Relaxed surfaces of AgTiTaO5 (P-1)

Miller indices refer to the conventional cell with roughly a = 3.8 Å, b = 6.5 Å, c = 9.2 Å, alpha = 94.8°, beta = 96.6°, gamma = 90.3°. A slab's termination, or an adsorbate's site, needn't be the most stable one. Unless it was free, the lattice is the bulk crystal's, which may come from another functional.

A (010) slab (4 Ag, 20 O, 4 Ta and 4 Ti atoms), relaxed in r2SCAN:
32
Lattice="3.7785 0 0 1.0079 8.9678 0 0 0 26.9897" pbc="T T F"
O 1.82 6.976 7.446
Ag 4.118 5.464 7.688
O 2.757 0.197 7.866
O 2.791 3.804 7.99
Ti 1.876 8.525 8.143
O 0.871 1.762 8.309
Ta 2.758 2.139 8.647
O 1.877 8.309 9.961
O 2.764 2.183 10.528
O 1.924 6.13 11.778
Ta 1.896 7.929 11.81
O 3.776 8.486 11.976
Ti 2.757 1.678 12.297
Ag 4.148 4.775 12.303
O 0.87 1.191 12.54
O 2.748 3.303 13.059
O 1.875 7.933 13.93
O 2.745 1.078 14.449
Ti 0.858 0.591 14.693
Ag 4.253 6.462 14.687
O 0.847 2.751 15.014
Ta 2.727 3.307 15.18
O 2.699 5.107 15.212
O 0.851 0.086 16.462
O 2.746 2.928 17.029
Ta 0.857 0.13 18.343
O 2.744 0.507 18.681
Ti 2.747 2.711 18.846
O 1.832 7.432 19
O 0.858 2.072 19.124
Ag 4.284 5.772 19.302
O 2.803 4.261 19.544

A (101) slab (8 Ag, 40 O, 8 Ta and 8 Ti atoms), relaxed in r2SCAN with the first 26 atoms held:
64
Lattice="6.4714 0 0 -0.7558 10.137 0 0 0 27.9211" pbc="T T F"
Ti 0.347 6.692 11.779
O 5.443 3.266 12.067
O 2.011 7.253 12.066
Ag 0.135 10.073 12.082
Ta 1.013 3.475 12.198
Ta 3.828 7.87 12.393
Ag 4.705 1.272 12.51
O 2.83 4.091 12.525
O -0.603 8.079 12.524
Ti 4.494 4.653 12.812
O 0.112 5.352 13.2
O 3.481 9.443 13.198
O 3.971 6.517 13.812
O 0.846 3.042 14.109
O 1.335 0.116 14.723
O 4.705 4.207 14.721
Ti 0.323 4.906 15.109
O 5.419 1.48 15.397
O 1.987 5.467 15.396
Ag 0.112 8.287 15.412
Ta 0.989 1.689 15.528
Ta 3.804 6.084 15.723
Ag 3.925 9.623 15.839
O 2.806 2.306 15.855
O 5.845 6.293 15.854
Ti 4.47 2.867 16.142
O 0.728 6.512 7.451
O 1.374 3.54 8.092
O 4.722 7.526 8.125
O 2.027 8.909 8.203
O 5.686 9.715 8.192
Ag 0.773 1.541 8.26
Ti 0.302 8.087 8.281
Ta 0.99 5.136 8.796
Ta 3.796 9.272 8.829
O 5.443 4.861 8.882
O 2.783 5.765 9.213
Ag 4.846 2.853 9.319
O 4.37 0.833 9.433
Ti 4.45 6.27 9.468
O 0.183 7.218 9.896
O 3.917 8.325 10.458
O 0.849 4.836 10.791
O 1.362 1.88 11.442
O 4.726 6.016 11.416
O 0.091 3.543 16.505
O 3.455 7.678 16.479
O 3.967 4.723 17.13
O 0.9 1.234 17.463
O 4.634 2.341 18.025
Ti 0.367 3.289 18.453
O 0.446 8.726 18.488
Ag -0.029 6.706 18.602
O 2.033 3.794 18.708
O 5.845 4.697 19.039
Ta 1.02 0.287 19.092
Ta 3.827 4.423 19.125
Ti 4.514 1.471 19.64
O 2.79 0.649 19.718
Ag 4.044 8.017 19.661
O 4.846 9.98 19.729
O 0.095 2.033 19.796
O 3.443 6.019 19.829
O 4.089 3.047 20.47

A (001) slab (4 Ag, 20 O, 4 Ta and 4 Ti atoms), relaxed in r2SCAN with the first 14 atoms held:
32
Lattice="3.7785 0 0 -0.0408 6.4713 0 0 0 31.3872" pbc="T T F"
Ti 3.715 0.37 11.882
O 3.693 2.034 12.512
O 1.788 4.006 12.688
Ta 3.678 3.851 13.21
O 3.682 5.892 13.456
Ag 2.385 0.151 15.004
O 3.646 3.505 14.976
O 0.846 0.609 16.411
Ag 2.107 3.963 16.383
O 0.77 4.692 17.931
Ta 0.815 0.262 18.178
O 2.704 0.107 18.7
O 0.8 2.079 18.875
Ti 0.777 3.743 19.506
O 1.837 1.701 7.581
Ag 3.713 3.28 8.072
O 1.776 5.447 8.957
Ta 1.823 0.941 9.208
O 3.71 0.879 9.765
O 1.802 2.841 10.003
Ti 1.788 4.516 10.572
O 3.676 4.744 11.073
O 1.824 0.136 11.376
O 2.668 3.977 20.011
O 0.776 5.84 20.314
Ti 2.664 6.068 20.815
O 2.69 1.272 21.384
O 0.782 3.235 21.623
Ta 2.669 3.172 22.179
O 2.676 5.138 22.431
Ag 0.78 0.833 23.315
O 2.656 2.412 23.806

A (100) slab (6 Ag, 30 O, 6 Ta and 6 Ti atoms), relaxed in r2SCAN:
48
Lattice="6.4714 0 0 -0.7796 8.9905 0 0 0 25.0475" pbc="T T F"
O 5.712 6.482 7.245
O 2.905 7.387 7.342
O 4.97 0.829 7.814
O 1.523 4.956 7.805
Ta 1.167 6.72 7.824
Ti 4.628 7.996 7.835
O 0.181 8.631 7.964
Ag 4.955 4.781 8.367
Ag 1.028 3.301 8.963
Ta 4.693 1.387 9.612
O 4.333 3.152 9.56
O 4.667 8.065 9.646
O 1.055 6.948 9.686
Ti 1.238 0.051 9.755
O 2.875 0.707 9.765
O 0.209 1.57 9.936
O 5.502 6.006 11.337
O 1.462 4.498 11.424
Ti 4.516 7.565 11.545
O 4.785 0.686 11.578
Ta 1.047 6.242 11.593
O 2.858 6.941 11.602
O 0.107 8.342 11.612
Ag 4.713 4.364 12.397
Ag 0.884 2.924 12.65
O 2.738 0.347 13.445
O 4.71 7.936 13.435
Ta 4.549 1.046 13.454
O 0.811 6.601 13.469
Ti 0.301 8.713 13.503
O 4.134 2.79 13.624
O 0.095 1.282 13.71
O 5.387 5.717 15.112
O 2.722 6.58 15.282
Ti 4.358 7.237 15.292
O 4.542 0.339 15.362
Ta 0.904 5.901 15.436
O 0.149 8.214 15.401
O 1.263 4.136 15.487
Ag 4.569 3.987 16.084
Ag 0.642 2.507 16.681
O 4.635 7.647 17.084
Ta 4.429 0.568 17.224
O 4.073 2.332 17.243
O 0.626 6.459 17.233
Ti 0.189 8.282 17.213
O 1.912 8.891 17.705
O 6.356 0.806 17.803
